Relaxed structures from a DFT study of these cases:
- Ti on Zn's site with added H near the interface of amorphous Al2O3 on amorphous InGaZn4O7
- Ti on Zn's site near the interface of amorphous Al2O3 on amorphous InGaZn4O7

They can include metastable forms and reference structures, such as a clean host or a free molecule. Learned potentials proposed many of the starting structures, and made any amorphous part.

A periodic cell (Al52Ga11In11O155TiZn43, charge +2), relaxed in HSE06:
273
Lattice="11 0 0 0 11 0 0 0 25.5228" pbc="T T T"
O 2.193 0.315 0.008
Al 3.633 1.347 0.024
Zn 3.584 4.379 0.032
Zn 0.571 1.341 0.177
O 5.533 3.89 0.156
O 8.572 7.763 0.191
Al 10.706 4.593 0.322
Zn 2.3 6.938 0.299
Zn 10.542 7.908 0.388
Zn 5.108 8.652 0.369
Ga 6.663 0.509 0.489
In 7.58 5.841 0.631
O 7.018 9.739 0.585
O 3.215 8.825 0.763
Zn 8.632 2.335 1.383
O 3.018 5.61 1.427
O 6.045 7.211 1.43
O 3.975 1.888 1.68
O 10.441 1.585 1.828
O 7.78 4.028 2.047
O 6.89 1.385 2.096
O 10.878 4.501 2.109
O 0.865 7.621 2.087
In 7.753 8.47 2.126
In 5.737 3.215 2.239
Zn 4.48 6.539 2.362
Zn 1.37 5.731 2.544
O 8.731 6.647 2.626
Zn 2.357 8.902 2.579
Zn 10.672 10.933 2.788
Ga 3.065 0.989 3.014
O 9.524 9.387 3.011
O 1.677 10.713 3.027
Zn 0.347 2.833 3.148
O 4.915 4.902 3.309
Zn 10.472 7.686 3.482
In 8.94 4.844 3.635
O 3.802 7.926 3.61
O 6.96 9.576 3.684
O 4.406 0.029 3.824
Zn 6.332 0.646 3.826
O 2.193 2.466 3.801
O 5.54 2.541 4.353
O 1.949 5.492 4.445
Zn 5.24 9.003 4.418
In 3.456 3.907 4.582
O 10.223 3.46 4.684
Ga 8.649 10.006 4.652
O 10.281 0.178 4.816
Zn 5.79 5.754 4.841
O 0.98 8.436 4.83
Zn 1.101 10.405 5.033
O 9.954 6.393 5.109
Zn 2.646 7.319 5.075
O 7.6 5.024 5.306
O 7.658 0.428 5.386
O 6.393 7.385 5.617
Zn 4.243 0.544 5.686
In 0.382 4.883 5.748
Ga 8.171 6.882 5.939
Zn 9.408 1.537 5.966
O 8.922 8.699 5.96
In 6.439 3.221 6.148
O 4.634 4.674 6.067
O 2.392 0.263 6.2
O 4.963 9.739 6.208
In 10.833 8.029 6.533
O 1.751 3.631 6.718
O 3.288 7.665 6.875
Zn 6.552 10.782 6.868
O 5.365 1.458 7.024
Zn 1.491 1.704 7.01
O 8.196 2.504 7.16
Zn 5.345 8.095 7.22
Zn 2.87 9.603 7.364
O 0.51 6.225 7.469
O 10.691 1.47 7.629
O 0.864 9.364 7.651
O 8.644 6.852 7.838
Zn 4.635 5.13 7.952
O 6.177 3.984 8.165
Zn 2.268 6.851 8.267
O 6.674 9.612 8.411
Zn 4.201 1.224 8.567
Zn 9.692 2.871 8.574
Ga 1.934 3.874 8.557
O 5.686 6.724 8.598
Zn 0.074 10.814 8.601
Zn 7.289 5.501 8.652
Zn 6.966 2.315 8.763
O 2.537 2.165 8.918
O 3.84 10.328 8.924
Zn 10.214 5.754 8.95
In 8.275 8.563 9.034
O 3.096 5.159 9.134
O 0.349 4.072 9.448
O 8.748 4.502 9.426
O 9.515 10.098 9.68
O 5.666 1.402 9.932
O 2.324 7.725 9.938
O 8.549 2.032 10.082
Zn 5.645 10.26 10.065
O 1.191 0.009 10.238
Zn 5.448 7.264 10.397
O 10.388 7.031 10.516
O 7.627 7.29 10.659
In 2.84 9.633 10.653
Ga 8.554 0.347 10.79
In 2.155 1.723 10.996
Ga 8.37 3.647 11.136
Zn 3.453 5.093 11.23
Ga 1.115 7.258 11.182
O 4.74 8.839 11.238
O 7.164 10.346 11.299
Ga 5.38 2.452 11.402
O 6.565 3.887 11.378
Zn 0.346 4.397 11.417
Zn 10.871 10.112 11.364
O 3.689 3.18 11.509
O 3.467 0.306 11.819
Ti 8.947 6.95 11.794
O 9.513 5 11.908
O 4.924 6.154 11.946
O 0.652 2.635 12.121
O 1.683 5.729 12.083
O 1.111 8.851 12.073
O 9.702 0.339 12.22
O 9.298 8.492 12.682
Zn 6.377 5.256 12.816
O 8.455 2.629 12.876
Zn 4.691 7.867 12.992
Zn 7.615 9.622 12.998
O 5.62 1.611 13.133
Ga 10.166 1.928 13.13
Al 4.098 0.509 13.424
O 8.005 6.287 13.526
Zn 0.011 8.593 13.728
Zn 9.632 5.228 13.915
O 2.958 7.525 13.865
Ga 7.104 2.396 14.12
Zn 4.298 3.221 14.127
Al 1.984 6.039 14.052
O 6.337 8.341 14.078
Zn 1.552 2.665 14.177
O 2.719 4.401 14.228
O 0.169 6.663 14.189
O 3.171 1.637 14.287
O 4.215 9.96 14.344
O 0.216 1.187 14.374
O 10.518 3.673 14.412
O 6.194 4.056 14.351
O 7.194 10.652 14.604
O 1.227 9.613 14.866
Al 7.551 7.347 14.977
Al 2.841 8.895 14.965
Al 5.776 9.776 15.28
Al 0.359 10.994 15.577
O 7.809 1.885 15.757
O 9.071 7.818 15.789
O 1.749 5.966 15.939
O 9.701 10.401 15.938
Al 8.122 0.175 15.985
O 4.316 5.679 16.003
Al 0.139 6.714 16.033
Al 10.767 3.757 16.134
Al 5.878 4.766 16.078
O 4.594 3.23 16.168
Al 2.933 4.437 16.152
O 6.785 6.369 16.178
O 1.491 3.232 16.262
O 10.065 5.402 16.536
O 5.329 0.142 16.564
O 3.172 8.373 16.596
O 6.426 8.893 16.681
O 7.385 4.15 16.985
Al 9.721 8.952 16.969
O 0.87 0.554 17.073
Al 4.84 1.769 17.131
O 0.317 8.168 17.067
O 9.834 2.88 17.261
Al 3.538 6.478 17.436
Al 7.954 2.52 17.538
Al 1.619 1.989 17.555
Al 8.565 5.319 17.564
O 7.741 0.029 17.725
Al 6.433 7.445 17.787
Al 1.909 8.622 17.849
O 3.285 1.513 17.943
O 3.047 4.728 17.924
Al 6.101 10.241 17.992
O 6.168 2.33 18.209
O 5.053 6.518 18.425
O 7.804 6.59 18.528
O 2.433 7.176 18.632
O 9.473 9.43 18.659
O 2.218 10.027 18.821
O 1.091 2.945 18.928
O 8.783 1.901 19.103
Al 10.198 3.064 19.123
O 9.187 4.577 19.112
O 5.967 8.799 19.051
Al 3.34 0.316 19.249
O 5.102 0.121 19.325
Al 8.952 0.142 19.251
Al 2.514 4.187 19.493
Al 5.751 3.1 19.725
O 3.954 3.117 20.095
O 6.471 4.694 20.053
O 1.144 5.289 20.078
Al 5.205 5.926 20.089
O 0.732 8.406 20.119
Al 10.003 8.512 20.06
Al 8.188 5.628 20.157
O 10.677 0.248 20.252
Al 2.035 6.95 20.339
Al 1.185 10.139 20.413
O 9.309 7.016 20.458
O 3.58 5.581 20.634
Al 5.049 8.642 20.566
O 7.758 10.794 20.553
O 2.452 0.413 20.776
Al 6.114 0.347 20.875
O 10.542 3.019 20.951
O 3.318 8.336 20.967
O 5.908 2.071 21.145
O 5.869 7.16 21.183
Al 0.582 4.35 21.426
O 9.534 9.191 21.646
Al 10.757 1.415 21.67
O 5.307 9.98 21.658
Al 4.258 2.638 21.842
O 2.204 3.759 22.043
O 8.392 5.55 22.023
O 1.846 6.64 22.135
Al 9.033 7.3 22.189
Al 8.412 10.482 22.226
O 0.958 10.073 22.342
O 9.244 1.119 22.517
Al 3.298 5.339 22.506
Al 2.361 0.318 22.566
Al 2.986 8.075 22.736
O 3.968 1.148 22.76
O 4.726 4.086 22.811
O 1.08 1.611 22.931
O 6.844 0.329 22.98
O 10.804 4.812 22.963
O 7.644 7.933 23.015
Al 5.985 7.225 23.08
O 4.223 6.837 23.155
Al 8.973 4.583 23.336
O 10.443 7.495 23.27
O 7.572 3.385 23.395
Al 10.625 9.313 23.356
Al 5.077 10.569 23.379
Al 7.91 1.663 23.533
O 3.265 9.854 23.481
Al 0.826 6.359 23.639
Al 1.656 3.265 23.764
O 8.97 9.945 23.892
Al 6.056 4.219 23.989
O 2.298 5.098 24.087
O 5.772 8.875 24.092
O 6.541 5.883 24.21
O 1.943 7.878 24.203
Al 7.711 8.891 24.556
O 3.023 2.732 24.752
Al 2.131 9.574 24.996
O 5.064 0.414 25.078
O 0.405 3.167 25.092
O 9.091 4.752 25.119
O 0.31 9.551 25.066
O 8.029 1.482 25.259
O 0.37 6.158 25.413

A periodic cell (Al52Ga11In11O155TiZn43, charge +1, net moment 1 μB), relaxed in HSE06:
273
Lattice="11 0 0 0 11 0 0 0 25.5228" pbc="T T T"
Al 3.624 1.348 0.033
Zn 3.577 4.388 0.031
Zn 0.563 1.341 0.179
O 5.523 3.883 0.158
O 8.567 7.767 0.174
Al 10.698 4.59 0.327
Zn 2.26 6.969 0.347
Zn 10.527 7.908 0.395
Zn 5.1 8.644 0.371
Ga 6.651 0.506 0.493
In 7.583 5.837 0.649
O 7.009 9.736 0.576
O 3.21 8.84 0.769
Zn 8.627 2.311 1.398
O 3.013 5.614 1.421
O 6.033 7.209 1.423
O 3.971 1.874 1.688
O 10.44 1.569 1.826
O 7.779 4 2.049
O 6.881 1.373 2.099
O 10.879 4.489 2.113
O 0.883 7.61 2.08
In 7.757 8.464 2.113
In 5.731 3.206 2.251
Zn 4.478 6.529 2.368
Zn 1.378 5.71 2.558
O 8.698 6.612 2.565
Zn 2.376 8.903 2.602
Zn 10.706 10.913 2.788
Ga 3.073 0.977 3.039
O 9.543 9.37 2.973
O 1.689 10.7 3.042
Zn 0.348 2.809 3.151
O 4.896 4.886 3.307
Zn 10.496 7.688 3.495
In 8.948 4.833 3.625
O 3.815 7.92 3.615
O 6.974 9.58 3.658
O 4.415 0.02 3.836
Zn 6.33 0.643 3.841
O 2.192 2.458 3.8
O 5.546 2.542 4.359
O 1.966 5.479 4.441
Zn 5.29 8.957 4.441
In 3.455 3.881 4.615
Ga 8.66 10.008 4.619
O 10.222 3.425 4.683
O 10.291 0.168 4.795
Zn 5.777 5.734 4.835
O 0.97 8.411 4.83
O 9.968 6.349 5.037
Zn 2.645 7.315 5.076
Zn 1.083 10.372 5.097
O 7.597 5.018 5.277
O 7.681 0.429 5.367
O 6.376 7.376 5.579
Zn 4.275 0.502 5.712
In 0.392 4.858 5.732
Zn 9.427 1.551 5.942
Ga 8.155 6.865 5.906
O 8.934 8.659 5.862
O 4.644 4.662 6.079
O 2.418 0.249 6.203
In 6.452 3.223 6.164
O 5.051 9.739 6.209
In 10.806 7.989 6.54
O 1.79 3.615 6.689
O 3.282 7.705 6.86
Zn 6.62 10.793 6.896
O 5.389 1.458 7.027
Zn 1.519 1.689 7.019
O 8.203 2.488 7.153
Zn 5.363 8.118 7.24
O 0.544 6.2 7.423
Zn 2.828 9.599 7.407
O 10.707 1.49 7.606
O 0.807 9.429 7.554
O 8.681 6.846 7.756
Zn 4.671 5.132 7.969
O 6.226 4.019 8.174
Zn 2.307 6.825 8.246
O 6.765 9.63 8.432
Ga 1.955 3.866 8.536
Zn 4.228 1.21 8.57
Zn 9.696 2.876 8.563
O 5.66 6.743 8.58
Zn 0.057 10.837 8.605
Zn 7.311 5.577 8.722
Zn 6.982 2.345 8.783
O 2.56 2.158 8.902
Zn 10.221 5.751 8.923
O 3.86 10.315 8.921
O 3.107 5.153 9.121
In 8.355 8.524 9.087
O 0.371 4.059 9.424
O 8.765 4.494 9.408
O 9.527 10.139 9.696
O 5.675 1.414 9.934
O 2.307 7.755 9.882
O 8.558 2.044 10.087
Zn 5.691 10.241 10.06
O 1.214 0.008 10.217
O 10.372 7.106 10.341
Zn 5.586 7.279 10.431
O 7.617 7.241 10.548
In 2.862 9.621 10.666
Ga 8.553 0.362 10.808
In 2.165 1.723 10.984
Ga 8.39 3.663 11.13
Ga 1.053 7.277 11.087
Zn 3.457 5.12 11.223
O 4.759 8.838 11.241
Ga 5.388 2.463 11.403
O 6.582 3.89 11.385
Zn 0.377 4.397 11.393
Zn 10.875 10.118 11.352
O 7.15 10.402 11.352
O 3.695 3.194 11.503
O 3.461 0.308 11.832
O 9.559 4.97 11.903
O 4.935 6.152 11.948
Ti 8.999 6.931 11.859
O 1.672 5.769 12.041
O 1.117 8.843 12.041
O 0.684 2.645 12.133
O 9.739 0.38 12.203
O 9.283 8.559 12.746
Zn 6.399 5.27 12.819
O 8.459 2.642 12.896
Zn 4.69 7.855 12.986
Zn 7.633 9.61 13.018
O 5.617 1.62 13.137
Ga 10.178 1.947 13.133
Al 4.103 0.518 13.431
O 7.979 6.229 13.619
Zn 0.001 8.61 13.693
Zn 9.595 5.187 13.915
O 2.954 7.527 13.865
Al 1.95 6.056 14.022
Ga 7.099 2.402 14.121
Zn 4.292 3.244 14.12
O 6.319 8.325 14.111
Zn 1.558 2.668 14.167
O 2.705 4.42 14.218
O 0.141 6.668 14.171
O 3.183 1.649 14.302
O 0.219 1.191 14.382
O 10.529 3.669 14.42
O 6.176 4.054 14.36
O 4.206 9.967 14.353
O 7.178 10.648 14.619
O 1.219 9.607 14.862
Al 7.546 7.328 14.998
Al 2.834 8.893 14.96
Al 5.767 9.762 15.283
Al 0.353 10.99 15.573
O 7.799 1.885 15.766
O 9.061 7.797 15.839
O 1.717 5.974 15.923
O 9.693 10.403 15.95
Al 8.11 0.175 15.989
O 4.306 5.694 16.009
Al 0.099 6.728 16.012
Al 10.766 3.766 16.139
Al 2.909 4.466 16.14
Al 5.863 4.766 16.083
O 4.583 3.246 16.181
O 6.779 6.369 16.225
O 1.49 3.239 16.264
O 10.053 5.401 16.546
O 5.316 0.145 16.574
O 3.167 8.375 16.596
O 6.407 8.897 16.702
O 7.376 4.148 16.991
Al 9.717 8.957 16.98
O 0.873 0.548 17.07
Al 4.83 1.776 17.126
O 0.311 8.173 17.07
O 9.837 2.874 17.262
Al 3.533 6.491 17.441
Al 1.613 1.991 17.547
Al 7.95 2.523 17.536
Al 8.54 5.338 17.558
O 7.733 0.026 17.733
Al 6.424 7.45 17.803
Al 1.901 8.626 17.842
O 3.277 1.518 17.947
O 3.029 4.747 17.92
Al 6.088 10.245 17.996
O 6.159 2.328 18.213
O 5.04 6.529 18.442
O 7.789 6.594 18.558
O 2.426 7.187 18.639
O 9.468 9.432 18.671
O 2.207 10.026 18.826
O 1.087 2.946 18.926
O 8.776 1.903 19.105
Al 10.191 3.069 19.116
O 9.175 4.578 19.106
O 5.964 8.806 19.069
Al 3.328 0.318 19.248
O 5.088 0.122 19.333
Al 8.939 0.144 19.251
Al 2.502 4.189 19.482
Al 5.741 3.099 19.725
O 3.943 3.124 20.093
O 6.461 4.691 20.061
O 1.139 5.29 20.082
Al 5.198 5.926 20.098
O 0.726 8.408 20.134
Al 9.999 8.509 20.066
Al 8.185 5.627 20.16
O 10.668 0.25 20.256
Al 2.031 6.954 20.344
Al 1.176 10.141 20.416
O 9.318 7.007 20.467
O 3.573 5.586 20.641
Al 5.041 8.642 20.575
O 7.748 10.801 20.557
O 2.442 0.414 20.778
Al 6.102 0.349 20.877
O 10.536 3.021 20.948
O 3.312 8.337 20.978
O 5.892 2.072 21.148
O 5.861 7.16 21.193
Al 0.579 4.349 21.428
O 9.523 9.191 21.648
Al 10.748 1.419 21.67
O 5.298 9.983 21.664
Al 4.24 2.643 21.842
O 2.202 3.752 22.044
O 8.382 5.549 22.027
O 1.84 6.641 22.142
Al 9.028 7.298 22.194
Al 8.405 10.486 22.226
O 0.947 10.077 22.347
O 9.236 1.125 22.519
Al 3.29 5.338 22.51
Al 2.35 0.319 22.57
Al 2.981 8.071 22.747
O 3.955 1.151 22.761
O 4.718 4.086 22.815
O 1.069 1.614 22.931
O 6.836 0.33 22.983
O 10.796 4.81 22.962
O 7.636 7.934 23.013
Al 5.979 7.221 23.087
O 4.216 6.832 23.162
Al 8.965 4.583 23.34
O 10.44 7.495 23.272
O 7.564 3.383 23.398
Al 10.617 9.313 23.36
Al 5.067 10.569 23.383
Al 7.902 1.663 23.539
O 3.256 9.852 23.483
Al 0.825 6.357 23.648
Al 1.65 3.265 23.769
O 8.964 9.949 23.891
Al 6.048 4.218 23.996
O 2.284 5.091 24.084
O 5.761 8.873 24.09
O 6.539 5.881 24.215
O 1.941 7.873 24.214
Al 7.702 8.894 24.552
O 3.015 2.734 24.76
Al 2.124 9.575 24.999
O 5.053 0.415 25.076
O 0.395 3.165 25.092
O 9.085 4.748 25.12
O 0.303 9.548 25.069
O 8.021 1.476 25.262
O 0.356 6.155 25.416
O 2.182 0.318 25.519

A periodic cell (Al52Ga11HIn11O155TiZn43, charge +3), relaxed in r2SCAN:
274
Lattice="11 0 0 0 11 0 0 0 25.5228" pbc="T T T"
O 2.194 0.307 0.044
Al 3.63 1.342 0.049
Zn 3.592 4.374 0.045
Zn 0.563 1.32 0.176
O 5.54 3.898 0.159
Zn 2.358 6.883 0.242
O 8.571 7.744 0.21
Al 10.688 4.584 0.344
Zn 10.548 7.9 0.405
Zn 5.111 8.656 0.38
Ga 6.667 0.504 0.502
In 7.541 5.823 0.616
O 7.019 9.732 0.603
O 3.224 8.804 0.775
Zn 8.631 2.336 1.387
O 3.006 5.596 1.446
O 6.037 7.205 1.453
O 3.975 1.874 1.712
O 10.432 1.582 1.835
O 7.769 4.026 2.043
O 6.891 1.381 2.114
O 0.855 7.625 2.11
In 7.753 8.464 2.145
In 5.722 3.205 2.233
O 10.842 4.487 2.15
Zn 4.462 6.546 2.366
Zn 1.349 5.737 2.534
Zn 2.355 8.886 2.565
O 8.747 6.664 2.697
Zn 10.661 10.92 2.764
Ga 3.065 0.966 3.038
O 9.528 9.386 3.042
O 1.671 10.693 3.018
Zn 0.351 2.796 3.159
O 4.884 4.887 3.288
Zn 10.458 7.667 3.481
In 8.963 4.81 3.613
O 3.8 7.93 3.628
O 6.965 9.596 3.705
Zn 6.314 0.646 3.831
O 2.167 2.42 3.843
O 4.392 10.986 3.874
O 5.489 2.533 4.359
O 1.931 5.477 4.44
Zn 5.251 9.005 4.406
In 3.449 3.874 4.607
O 10.213 3.399 4.723
Ga 8.659 10.029 4.67
O 10.297 0.191 4.823
Zn 5.804 5.726 4.755
O 0.96 8.442 4.853
Zn 2.603 7.296 5.038
Zn 1.1 10.407 4.985
O 9.956 6.398 5.146
O 7.684 0.502 5.343
O 7.603 4.991 5.287
O 6.394 7.351 5.537
Zn 4.245 0.454 5.745
In 0.377 4.859 5.762
Zn 9.432 1.619 5.904
Ga 8.168 6.851 5.895
O 8.87 8.729 6.04
In 6.437 3.229 6.131
O 4.647 4.716 6.063
O 2.372 0.197 6.227
O 5.123 9.71 6.268
In 10.817 8.015 6.546
O 1.784 3.598 6.696
O 3.226 7.695 6.848
Zn 6.652 10.843 6.848
O 5.354 1.464 7.024
Zn 1.472 1.677 6.991
Zn 5.221 7.95 7.056
O 8.194 2.509 7.159
Zn 2.735 9.576 7.407
O 0.534 6.202 7.491
O 10.68 1.455 7.638
O 8.638 6.784 7.802
O 0.796 9.281 7.807
Zn 4.634 5.122 7.95
O 6.157 3.97 8.187
Zn 2.266 6.854 8.287
Zn 4.153 1.327 8.52
Ga 1.929 3.88 8.54
O 5.718 6.779 8.536
Zn 9.677 2.852 8.569
Zn 7.293 5.468 8.624
O 7.002 10.081 8.589
Zn 0.055 10.832 8.644
Zn 6.95 2.271 8.734
O 2.496 2.165 8.923
In 8.312 8.553 8.868
O 3.735 10.387 8.88
Zn 10.226 5.718 8.951
O 3.102 5.164 9.121
O 0.347 4.056 9.441
O 8.746 4.468 9.42
Zn 5.499 10.343 9.746
O 9.527 10.024 9.76
O 5.627 1.395 9.93
O 2.485 7.707 9.974
O 8.497 1.976 10.076
O 1.154 0.026 10.286
Zn 5.514 7.302 10.354
O 10.442 7.02 10.483
O 7.668 7.365 10.597
Ga 8.463 0.261 10.697
In 2.851 9.659 10.695
In 2.136 1.748 11.016
Ga 8.352 3.631 11.13
Ga 1.17 7.257 11.143
Zn 3.48 5.127 11.208
O 4.95 8.976 11.162
Ga 5.366 2.466 11.404
O 6.543 3.91 11.351
Zn 0.347 4.414 11.408
Zn 10.846 10.105 11.409
O 3.678 3.211 11.497
H 6.36 9.759 11.528
O 7.122 10.396 11.634
O 3.486 0.327 11.816
Ti 8.976 6.968 11.757
O 9.507 5.008 11.88
O 4.954 6.223 11.894
O 1.175 8.861 12.033
O 0.58 2.635 12.092
O 1.709 5.724 12.058
O 9.549 0.273 12.251
O 9.438 8.501 12.669
Zn 6.387 5.288 12.794
O 8.424 2.638 12.855
Zn 4.778 7.883 13.01
O 5.608 1.647 13.148
Ga 10.123 1.932 13.125
Zn 8.189 9.894 13.22
Al 4.105 0.523 13.436
O 8.026 6.32 13.488
Zn 0.137 8.548 13.717
O 2.998 7.536 13.826
Zn 9.635 5.225 13.89
Al 2.017 6.043 14.037
Ga 7.095 2.435 14.139
Zn 4.298 3.229 14.111
O 6.332 8.341 14.118
Zn 1.527 2.666 14.176
O 2.721 4.397 14.209
O 0.195 6.631 14.165
O 0.221 1.132 14.289
O 3.145 1.645 14.274
O 6.206 4.105 14.334
O 4.248 9.968 14.324
O 10.479 3.641 14.402
O 7.248 10.676 14.647
O 1.277 9.61 14.848
Al 7.566 7.357 14.963
Al 2.895 8.894 14.959
Al 5.823 9.762 15.262
Al 0.379 10.985 15.545
O 7.816 1.925 15.761
O 9.106 7.828 15.75
O 1.777 5.989 15.927
O 9.713 10.413 15.926
Al 8.152 0.227 16.034
O 4.331 5.693 15.986
Al 0.15 6.713 16.023
O 4.603 3.234 16.138
Al 10.741 3.747 16.132
Al 2.942 4.443 16.141
Al 5.893 4.788 16.076
O 1.479 3.243 16.24
O 6.837 6.373 16.188
O 5.347 0.152 16.546
O 10.065 5.401 16.517
O 3.207 8.378 16.594
O 6.478 8.917 16.696
O 0.886 0.56 17.035
O 7.382 4.159 16.996
O 0.336 8.179 17.049
Al 9.733 8.957 16.962
Al 4.844 1.778 17.117
O 9.834 2.847 17.264
Al 3.551 6.489 17.428
Al 1.621 1.996 17.54
Al 8.547 5.359 17.545
Al 7.947 2.539 17.573
O 7.749 0.076 17.753
Al 6.444 7.472 17.802
Al 1.927 8.635 17.843
O 3.287 1.529 17.929
O 3.057 4.729 17.911
Al 6.103 10.261 17.995
O 6.159 2.342 18.211
O 5.069 6.517 18.416
O 7.816 6.622 18.544
O 2.443 7.183 18.628
O 9.472 9.438 18.652
O 2.221 10.045 18.815
O 1.093 2.947 18.919
O 8.774 1.929 19.147
Al 10.202 3.077 19.131
O 9.192 4.59 19.086
O 5.95 8.815 19.055
O 5.103 0.143 19.325
Al 8.958 0.162 19.274
Al 3.34 0.341 19.251
Al 2.514 4.189 19.481
Al 5.747 3.105 19.733
O 3.943 3.114 20.096
O 6.478 4.698 20.055
O 1.143 5.291 20.071
Al 5.209 5.932 20.088
O 0.731 8.412 20.112
Al 10 8.512 20.056
Al 8.201 5.627 20.158
O 10.679 0.259 20.257
Al 2.026 6.957 20.336
Al 1.19 10.143 20.414
O 9.338 7.002 20.468
O 3.58 5.588 20.633
Al 5.032 8.654 20.571
O 7.754 10.792 20.562
O 2.453 0.424 20.785
Al 6.111 0.353 20.88
O 10.546 3.034 20.961
O 3.299 8.349 20.971
O 5.903 2.077 21.158
O 5.86 7.172 21.186
Al 0.587 4.366 21.435
O 9.534 9.19 21.649
Al 10.752 1.427 21.681
O 5.294 9.989 21.666
Al 4.246 2.638 21.848
O 8.387 5.548 22.029
O 2.202 3.763 22.066
O 1.831 6.638 22.142
Al 9.033 7.3 22.195
Al 8.404 10.476 22.237
O 0.964 10.06 22.35
O 9.24 1.119 22.523
Al 3.297 5.347 22.512
Al 2.36 0.316 22.578
Al 2.966 8.089 22.741
O 3.963 1.153 22.781
O 4.717 4.093 22.81
O 6.839 0.326 22.998
O 1.074 1.607 22.956
O 10.806 4.814 22.98
O 7.641 7.937 23.019
Al 5.974 7.237 23.08
O 4.208 6.853 23.163
Al 8.973 4.575 23.336
O 10.43 7.497 23.298
O 7.565 3.382 23.395
Al 10.622 9.318 23.372
Al 5.075 10.573 23.393
Al 7.907 1.663 23.543
O 3.261 9.855 23.503
Al 0.808 6.359 23.652
Al 1.653 3.26 23.785
O 8.969 9.945 23.908
Al 6.051 4.218 23.976
O 2.305 5.109 24.111
O 5.772 8.879 24.106
O 6.523 5.888 24.202
O 1.924 7.882 24.216
Al 7.714 8.884 24.568
O 3.026 2.731 24.774
Al 2.128 9.569 25.021
O 5.061 0.41 25.1
O 0.403 3.16 25.122
O 9.08 4.743 25.126
O 0.302 9.56 25.094
O 8.035 1.481 25.273
O 0.37 6.145 25.442
